Relaxed structures from a DFT study of Mg at the (10-12)[1-210] symmetric tilt grain boundary in hcp Ru

They can include metastable forms and reference structures, such as a clean host or a free molecule. Learned potentials proposed many of the starting structures, and made any amorphous part.

A slab (MgRu127), relaxed in r2SCAN with the first 24 atoms held:
128
Lattice="5.4082 6.3328 0 -5.4082 6.3328 0 0 0 37.48" pbc="T T F"
Ru -1.355 2.979 18.369
Ru 1.349 2.979 18.369
Ru -1.355 9.312 18.369
Ru 1.349 9.312 18.369
Ru -4.059 5.704 19.002
Ru -1.355 5.704 19.002
Ru 1.349 5.704 19.002
Ru 4.053 5.704 19.002
Ru -0.003 1.263 20.306
Ru -2.707 3.853 20.322
Ru -0.003 3.853 20.322
Ru 2.701 3.853 20.322
Ru -2.707 7.596 20.306
Ru -0.003 7.596 20.306
Ru 2.701 7.596 20.306
Ru -0.003 10.186 20.322
Ru -4.059 5.711 21.623
Ru -1.355 5.711 21.623
Ru 1.349 5.712 21.623
Ru 4.053 5.711 21.623
Ru -1.355 2.977 22.276
Ru 1.349 2.977 22.276
Ru -1.355 9.31 22.276
Ru 1.349 9.31 22.276
Ru -4.064 6.79 6.493
Ru -1.359 6.79 6.493
Ru 1.345 6.79 6.493
Ru 4.049 6.79 6.493
Ru -0.005 2.444 7.448
Ru -2.709 8.776 7.448
Ru -0.005 8.777 7.448
Ru 2.699 8.777 7.448
Ru -2.71 5.09 7.916
Ru -0.006 5.09 7.916
Ru 2.698 5.09 7.916
Ru -0.006 11.423 7.916
Ru -4.062 7.076 8.952
Ru -1.358 7.076 8.952
Ru 1.346 7.076 8.952
Ru 4.05 7.076 8.952
Ru -1.357 3.34 9.516
Ru 1.347 3.34 9.516
Ru -1.357 9.672 9.516
Ru 1.347 9.672 9.516
Ru -2.71 5.334 10.547
Ru -0.006 5.334 10.547
Ru 2.699 5.334 10.547
Ru -0.006 11.667 10.547
Ru -0.005 1.602 11.076
Ru -2.709 7.935 11.076
Ru -0.005 7.935 11.076
Ru 2.699 7.935 11.076
Ru -1.357 3.619 12.141
Ru 1.347 3.619 12.141
Ru -1.357 9.952 12.141
Ru 1.347 9.952 12.141
Ru -4.062 6.201 12.646
Ru -1.357 6.201 12.646
Ru 1.347 6.201 12.646
Ru 4.051 6.201 12.646
Ru -0.005 1.877 13.701
Ru -2.709 8.209 13.701
Ru -0.005 8.209 13.701
Ru 2.699 8.209 13.701
Ru -2.709 4.471 14.236
Ru -0.005 4.471 14.236
Ru 2.699 4.471 14.236
Ru -0.005 10.804 14.236
Ru -4.061 6.486 15.286
Ru -1.357 6.486 15.286
Ru 1.347 6.486 15.286
Ru 4.051 6.486 15.286
Ru -1.357 2.742 15.787
Ru 1.348 2.742 15.787
Ru -1.357 9.075 15.787
Ru 1.347 9.075 15.787
Ru -2.707 4.731 16.863
Ru -0.003 4.731 16.863
Ru 2.701 4.732 16.863
Ru -0.003 11.065 16.863
Ru -0.004 0.982 17.398
Ru -2.708 7.315 17.398
Ru -0.003 7.314 17.398
Ru 2.7 7.315 17.398
Ru -0.005 0.982 23.229
Ru -2.708 7.315 23.235
Ru -0.003 7.315 23.234
Ru 2.702 7.315 23.229
Ru -2.706 4.735 23.76
Ru -0.003 4.735 23.76
Ru 2.701 4.733 23.761
Ru -0.001 11.066 23.762
Ru -1.355 2.742 24.861
Ru 1.347 2.745 24.858
Ru -1.354 9.075 24.861
Ru 1.351 9.078 24.858
Ru -4.06 6.482 25.341
Ru -1.355 6.486 25.33
Ru 1.351 6.483 25.34
Ru 4.054 6.494 25.343
Ru -2.712 4.468 26.39
Ru 0.001 4.468 26.39
Ru 2.704 4.472 26.395
Ru -0.007 10.805 26.395
Ru -0.006 1.86 26.937
Ru -2.704 8.206 26.942
Ru -0.004 8.206 26.942
Ru 2.706 8.193 26.938
Ru -4.045 6.224 27.976
Ru -1.355 6.22 27.962
Ru 1.337 6.222 27.975
Ru 4.054 6.193 27.982
Ru -1.356 3.606 28.517
Ru 1.356 3.621 28.523
Ru -1.355 9.982 28.538
Ru 1.341 9.954 28.523
Ru -2.721 7.927 29.541
Ru 0.01 7.926 29.542
Ru -0.004 1.62 29.568
Ru 2.701 7.951 29.568
Ru -2.692 5.317 30.026
Ru -0.013 5.317 30.025
Ru 2.678 5.34 30.011
Ru 0.023 11.672 30.012
Ru -1.355 3.331 30.969
Ru 1.274 3.332 30.985
Ru 1.425 9.666 30.984
Mg -1.353 9.577 31.384

A slab (MgRu127), relaxed in r2SCAN with the first 24 atoms held:
128
Lattice="5.4082 6.3328 0 -5.4082 6.3328 0 0 0 37.48" pbc="T T F"
Ru -1.355 2.979 18.369
Ru 1.349 2.979 18.369
Ru -1.355 9.312 18.369
Ru 1.349 9.312 18.369
Ru -4.059 5.704 19.002
Ru -1.355 5.704 19.002
Ru 1.349 5.704 19.002
Ru 4.053 5.704 19.002
Ru -0.003 1.263 20.306
Ru -2.707 3.853 20.322
Ru -0.003 3.853 20.322
Ru 2.701 3.853 20.322
Ru -2.707 7.596 20.306
Ru -0.003 7.596 20.306
Ru 2.701 7.596 20.306
Ru -0.003 10.186 20.322
Ru -4.059 5.711 21.623
Ru -1.355 5.711 21.623
Ru 1.349 5.712 21.623
Ru 4.053 5.711 21.623
Ru -1.355 2.977 22.276
Ru 1.349 2.977 22.276
Ru -1.355 9.31 22.276
Ru 1.349 9.31 22.276
Ru -4.106 6.755 6.483
Ru -1.311 6.755 6.483
Ru 1.301 6.905 6.463
Ru 4.101 6.906 6.463
Ru -2.705 8.637 7.413
Ru 0.03 2.475 7.453
Ru -0.031 8.807 7.452
Ru 2.703 8.798 7.461
Mg 2.703 4.918 7.603
Ru -2.706 5.085 7.924
Ru -0.028 5.084 7.917
Ru 0.026 11.416 7.916
Ru -4.065 7.067 8.959
Ru -1.347 7.067 8.96
Ru 1.357 7.081 8.966
Ru 4.046 7.078 8.965
Ru -1.347 3.341 9.521
Ru 1.351 3.323 9.525
Ru -1.355 9.655 9.525
Ru 1.343 9.674 9.521
Ru -2.707 5.324 10.541
Ru 0.01 5.338 10.541
Ru 2.703 5.366 10.55
Ru -0.014 11.671 10.54
Ru 0.009 1.611 11.07
Ru -2.706 7.936 11.082
Ru -0.014 7.943 11.071
Ru 2.702 7.923 11.062
Ru -1.355 3.617 12.142
Ru 1.349 3.621 12.146
Ru -1.354 9.954 12.147
Ru 1.35 9.95 12.142
Ru -4.059 6.198 12.648
Ru -1.354 6.198 12.648
Ru 1.352 6.204 12.65
Ru 4.052 6.204 12.649
Ru -0.005 1.87 13.69
Ru -2.706 8.207 13.7
Ru 0 8.203 13.69
Ru 2.701 8.209 13.695
Ru -2.706 4.463 14.227
Ru -0.004 4.471 14.236
Ru 2.701 4.468 14.235
Ru -0.001 10.804 14.236
Ru -4.06 6.488 15.29
Ru -1.354 6.488 15.29
Ru 1.348 6.486 15.287
Ru 4.055 6.486 15.287
Ru -1.356 2.744 15.788
Ru 1.348 2.742 15.786
Ru -1.354 9.075 15.786
Ru 1.35 9.077 15.789
Ru -2.706 4.734 16.865
Ru -0.002 4.732 16.863
Ru 2.702 4.73 16.862
Ru -0.002 11.065 16.863
Ru -0.004 0.982 17.399
Ru -2.707 7.31 17.39
Ru -0.002 7.314 17.399
Ru 2.701 7.314 17.397
Ru -0.003 0.98 23.232
Ru -2.707 7.313 23.231
Ru -0.003 7.313 23.232
Ru 2.701 7.313 23.232
Ru -2.706 4.73 23.766
Ru -0.002 4.73 23.766
Ru 2.702 4.731 23.766
Ru -0.002 11.063 23.767
Ru -1.354 2.743 24.86
Ru 1.35 2.743 24.86
Ru -1.354 9.075 24.86
Ru 1.35 9.075 24.86
Ru -4.058 6.49 25.33
Ru -1.354 6.49 25.33
Ru 1.35 6.49 25.331
Ru 4.054 6.49 25.331
Ru -2.707 4.472 26.396
Ru -0.003 4.472 26.396
Ru 2.702 4.472 26.396
Ru -0.002 10.805 26.396
Ru -0.002 1.861 26.943
Ru -2.706 8.194 26.943
Ru -0.002 8.194 26.943
Ru 2.702 8.194 26.943
Ru -4.058 6.204 27.969
Ru -1.353 6.204 27.969
Ru 1.351 6.204 27.969
Ru 4.055 6.204 27.969
Ru -1.355 3.608 28.525
Ru 1.349 3.608 28.525
Ru -1.355 9.941 28.525
Ru 1.349 9.941 28.525
Ru -0.002 1.622 29.576
Ru -2.706 7.955 29.576
Ru -0.002 7.955 29.576
Ru 2.702 7.955 29.576
Ru -2.705 5.313 30.031
Ru -0.001 5.313 30.031
Ru 2.703 5.313 30.031
Ru -0.001 11.646 30.031
Ru -1.354 3.325 30.985
Ru 1.35 3.325 30.985
Ru -1.354 9.658 30.985
Ru 1.35 9.658 30.985
